Relaxed structures from a DFT study of the MnP-type PtSi(010) / 4 atomic planes of hcp Ru(0001) / MnP-type PtSi(010) junction

They can include metastable forms and reference structures, such as a clean host or a free molecule. Learned potentials proposed many of the starting structures, and made any amorphous part.

One of the parted halves (42 Pt and 42 Si atoms), relaxed in r2SCAN with the first 36 atoms held:
84
Lattice="5.5471 0 0 0 18.1478 0 0 0 47" pbc="T T F"
Pt 0.961 0.727 35.127
Pt 3.735 1.407 35.127
Si 1.986 3.071 35.127
Si 4.76 5.112 35.127
Pt 0.961 6.776 35.127
Pt 3.735 7.456 35.127
Si 1.986 9.12 35.127
Si 4.76 11.161 35.127
Pt 0.961 12.825 35.127
Pt 3.735 13.505 35.127
Si 1.986 15.17 35.127
Si 4.76 17.21 35.127
Si 2.779 0.046 36.927
Si 0.005 2.087 36.927
Pt 3.804 3.752 36.927
Pt 1.03 4.431 36.927
Si 2.779 6.096 36.927
Si 0.005 8.136 36.927
Pt 3.804 9.801 36.927
Pt 1.03 10.48 36.927
Si 2.779 12.145 36.927
Si 0.005 14.186 36.927
Pt 3.804 15.85 36.927
Pt 1.03 16.53 36.927
Pt 0.961 0.727 38.726
Pt 3.735 1.407 38.726
Si 1.986 3.071 38.726
Si 4.76 5.112 38.726
Pt 0.961 6.776 38.726
Pt 3.735 7.456 38.726
Si 1.986 9.12 38.726
Si 4.76 11.161 38.726
Pt 0.961 12.825 38.726
Pt 3.735 13.505 38.726
Si 1.986 15.17 38.726
Si 4.76 17.21 38.726
Si 1.997 2.938 27.945
Si 4.77 5.245 27.944
Si 1.995 8.986 27.946
Si 4.773 11.294 27.943
Si 1.997 15.033 27.946
Si 4.772 17.345 27.945
Pt 1.044 0.749 28.179
Pt 3.819 1.386 28.177
Pt 1.042 6.797 28.18
Pt 3.818 7.434 28.176
Pt 1.044 12.844 28.179
Pt 3.819 13.482 28.177
Si 2.752 0.024 29.735
Si 5.526 2.109 29.739
Pt 3.796 3.807 29.729
Pt 1.024 4.375 29.738
Si 2.751 6.074 29.736
Si 5.524 8.157 29.74
Pt 3.795 9.856 29.722
Pt 1.023 10.423 29.744
Si 2.751 12.122 29.737
Si 5.526 14.207 29.738
Pt 3.795 15.904 29.728
Pt 1.023 16.473 29.736
Si 1.986 3.06 31.518
Si 4.76 5.12 31.515
Si 1.986 9.109 31.522
Si 4.759 11.168 31.511
Si 1.985 15.159 31.518
Si 4.76 17.219 31.514
Pt 0.967 0.728 31.571
Pt 3.741 1.405 31.563
Pt 0.967 6.777 31.574
Pt 3.741 7.454 31.561
Pt 0.965 12.828 31.572
Pt 3.74 13.503 31.564
Si 2.77 0.041 33.339
Si 5.543 2.094 33.341
Pt 3.787 3.766 33.323
Pt 1.016 4.416 33.327
Si 2.77 6.091 33.338
Si 5.542 8.144 33.342
Pt 3.786 9.816 33.32
Pt 1.014 10.467 33.33
Si 2.771 12.14 33.34
Si 5.543 14.193 33.341
Pt 3.787 15.864 33.322
Pt 1.015 16.516 33.326
